Relaxed structures: Zn(0001) on Al-ended Ta2AlC(0001) (211 MAX structure)

The metal film is strained to fit the substrate, and the learned potential PET-MAD placed it. DFT then relaxed the substrate's upper half and the film's two nearest planes, with the rest of the film rigid.

The substrate's slab alone (18 Al, 18 C and 36 Ta atoms), relaxed in r2SCAN+rVV10:
72
Lattice="9.206 0 0 4.603 7.9726 0 0 0 32.7753" pbc="T T F"
Ta 3.071 1.773 5.5
Ta 6.14 1.773 5.5
Ta 9.209 1.773 5.5
Ta 4.606 4.43 5.5
Ta 7.674 4.43 5.5
Ta 10.743 4.43 5.5
Ta 6.14 7.088 5.5
Ta 9.209 7.088 5.5
Ta 12.277 7.088 5.5
C 0.002 0.001 6.7
C 3.071 0.001 6.7
C 6.139 0.001 6.7
C 1.536 2.658 6.7
C 4.605 2.658 6.7
C 7.674 2.658 6.7
C 3.071 5.316 6.7
C 6.139 5.316 6.7
C 9.208 5.316 6.7
Ta 1.536 0.886 7.965
Ta 4.605 0.886 7.965
Ta 7.673 0.886 7.965
Ta 3.07 3.544 7.965
Ta 6.139 3.544 7.965
Ta 9.208 3.544 7.965
Ta 4.605 6.201 7.965
Ta 7.673 6.201 7.965
Ta 10.742 6.201 7.965
Al 3.069 1.772 10.207
Al 6.137 1.772 10.207
Al 9.206 1.772 10.207
Al 4.603 4.429 10.207
Al 7.672 4.429 10.207
Al 10.74 4.429 10.207
Al 6.137 7.087 10.207
Al 9.206 7.087 10.207
Al 12.275 7.087 10.207
Ta 1.536 0.882 12.42
Ta 4.607 0.886 12.424
Ta 7.672 0.884 12.424
Ta 3.074 3.546 12.42
Ta 6.14 3.547 12.426
Ta 9.204 3.545 12.42
Ta 4.607 6.199 12.427
Ta 7.67 6.201 12.427
Ta 10.742 6.203 12.423
C 6.139 0 13.683
C 1.536 2.658 13.669
C 4.607 2.663 13.682
C 7.671 2.659 13.681
C 3.074 5.317 13.681
C 6.139 5.316 13.696
C 9.203 5.314 13.681
C 4.609 7.969 13.683
C 7.673 7.97 13.682
Ta 3.068 1.772 14.922
Ta 6.136 1.772 14.932
Ta 9.21 1.774 14.924
Ta 10.744 4.428 14.923
Ta 9.21 7.084 14.933
Ta 12.278 7.09 14.934
Ta 4.601 4.43 14.953
Ta 7.676 4.425 14.952
Ta 6.142 7.091 14.956
Al 4.574 0.893 17.134
Al 7.693 0.907 17.136
Al 10.749 6.173 17.139
Al 1.536 0.951 17.165
Al 3.02 3.515 17.16
Al 6.103 3.532 17.177
Al 9.255 3.521 17.159
Al 4.613 6.237 17.179
Al 7.704 6.17 17.18

The substrate's slab alone (18 Al, 18 C and 36 Ta atoms), relaxed in r2SCAN+rVV10:
72
Lattice="9.206 0 0 4.603 7.9726 0 0 0 32.7753" pbc="T T F"
Ta 3.071 1.773 5.5
Ta 6.14 1.773 5.5
Ta 9.209 1.773 5.5
Ta 4.606 4.43 5.5
Ta 7.674 4.43 5.5
Ta 10.743 4.43 5.5
Ta 6.14 7.088 5.5
Ta 9.209 7.088 5.5
Ta 12.277 7.088 5.5
C 0.002 0.001 6.7
C 3.071 0.001 6.7
C 6.139 0.001 6.7
C 1.536 2.658 6.7
C 4.605 2.658 6.7
C 7.674 2.658 6.7
C 3.071 5.316 6.7
C 6.139 5.316 6.7
C 9.208 5.316 6.7
Ta 1.536 0.886 7.965
Ta 4.605 0.886 7.965
Ta 7.673 0.886 7.965
Ta 3.07 3.544 7.965
Ta 6.139 3.544 7.965
Ta 9.208 3.544 7.965
Ta 4.605 6.201 7.965
Ta 7.673 6.201 7.965
Ta 10.742 6.201 7.965
Al 3.069 1.772 10.207
Al 6.137 1.772 10.207
Al 9.206 1.772 10.207
Al 4.603 4.429 10.207
Al 7.672 4.429 10.207
Al 10.74 4.429 10.207
Al 6.137 7.087 10.207
Al 9.206 7.087 10.207
Al 12.275 7.087 10.207
Ta 1.534 0.886 12.427
Ta 4.603 0.886 12.427
Ta 7.672 0.886 12.427
Ta 3.069 3.543 12.427
Ta 6.137 3.543 12.427
Ta 9.206 3.543 12.427
Ta 4.603 6.201 12.427
Ta 7.672 6.201 12.427
Ta 10.74 6.201 12.427
C 4.6 2.656 13.688
C 7.669 2.656 13.688
C 10.737 2.656 13.688
C 6.134 5.314 13.688
C 9.203 5.314 13.688
C 12.272 5.314 13.688
C 7.669 7.971 13.688
C 10.737 7.971 13.688
C 13.806 7.971 13.688
Ta 3.063 1.768 14.944
Ta 6.132 1.768 14.944
Ta 9.2 1.768 14.944
Ta 4.597 4.426 14.944
Ta 7.666 4.426 14.944
Ta 10.735 4.426 14.944
Ta 6.132 7.084 14.944
Ta 9.2 7.084 14.944
Ta 12.269 7.084 14.944
Al 1.532 0.884 17.164
Al 4.6 0.884 17.164
Al 7.669 0.884 17.164
Al 3.066 3.542 17.164
Al 6.135 3.542 17.164
Al 9.203 3.542 17.164
Al 4.6 6.2 17.164
Al 7.669 6.2 17.164
Al 10.738 6.2 17.164

The strained film alone (52 Zn atoms), relaxed in r2SCAN+rVV10:
52
Lattice="9.206 0 0 4.603 7.9726 0 0 0 32.7753" pbc="T T F"
Zn 0.877 0.432 19.339
Zn 3.356 1.045 19.339
Zn 5.834 1.658 19.339
Zn 8.313 2.272 19.339
Zn 10.791 2.885 19.339
Zn 4.064 3.498 19.339
Zn 6.542 4.111 19.339
Zn 9.021 4.725 19.339
Zn 11.499 5.338 19.339
Zn 4.772 5.951 19.339
Zn 7.25 6.564 19.339
Zn 9.729 7.178 19.339
Zn 12.208 7.791 19.339
Zn 6.19 0.225 21.785
Zn 8.669 0.839 21.785
Zn 1.941 1.452 21.785
Zn 4.42 2.065 21.785
Zn 6.898 2.679 21.785
Zn 9.377 3.292 21.785
Zn 2.649 3.905 21.785
Zn 5.128 4.518 21.785
Zn 7.606 5.132 21.785
Zn 10.085 5.745 21.785
Zn 12.563 6.358 21.785
Zn 5.836 6.971 21.785
Zn 8.315 7.585 21.785
Zn 0.879 0.433 24.184
Zn 3.357 1.046 24.184
Zn 5.836 1.659 24.184
Zn 8.314 2.273 24.184
Zn 10.793 2.886 24.184
Zn 4.065 3.499 24.184
Zn 6.544 4.112 24.184
Zn 9.022 4.726 24.184
Zn 11.501 5.339 24.184
Zn 4.774 5.952 24.184
Zn 7.252 6.566 24.184
Zn 9.731 7.179 24.184
Zn 12.209 7.792 24.184
Zn 6.19 0.228 26.555
Zn 8.668 0.842 26.555
Zn 1.941 1.455 26.555
Zn 4.419 2.068 26.555
Zn 6.898 2.681 26.555
Zn 9.377 3.295 26.555
Zn 2.649 3.908 26.555
Zn 5.128 4.521 26.555
Zn 7.606 5.135 26.555
Zn 10.085 5.748 26.555
Zn 12.563 6.361 26.555
Zn 5.836 6.974 26.555
Zn 8.314 7.588 26.555
